Relaxed crystal structures

NaFe2(PO4)2 (Pmma), relaxed in r2SCAN+U:
{"group": "Pmma", "cell": {"a": 6.593, "b": 5.295, "c": 8.243}, "sites": [["Fe", "2a", 0, 0, 0], ["Fe", "2d", 0, 0.5, 0.5], ["Na", "2e", 0.25, 0, 0.6864], ["P", "2e", 0.25, 0, 0.3376], ["P", "2f", 0.25, 0.5, 0.8398], ["O", "4i", 0.0616, 0, 0.2328], ["O", "4j", 0.0618, 0.5, 0.732], ["O", "4k", 0.25, 0.2347, 0.4531], ["O", "4k", 0.25, 0.2567, 0.9464]]}

FePO4 (Pnma), relaxed in r2SCAN+U:
{"group": "Pnma", "cell": {"a": 8.643, "b": 6.509, "c": 4.721}, "sites": [["Fe", "4a", 0, 0, 0], ["P", "4c", 0.1768, 0.25, 0.4728], ["O", "4c", 0.1197, 0.25, 0.7844], ["O", "4c", 0.3575, 0.25, 0.4418], ["O", "8d", 0.1213, 0.0551, 0.3275]]}
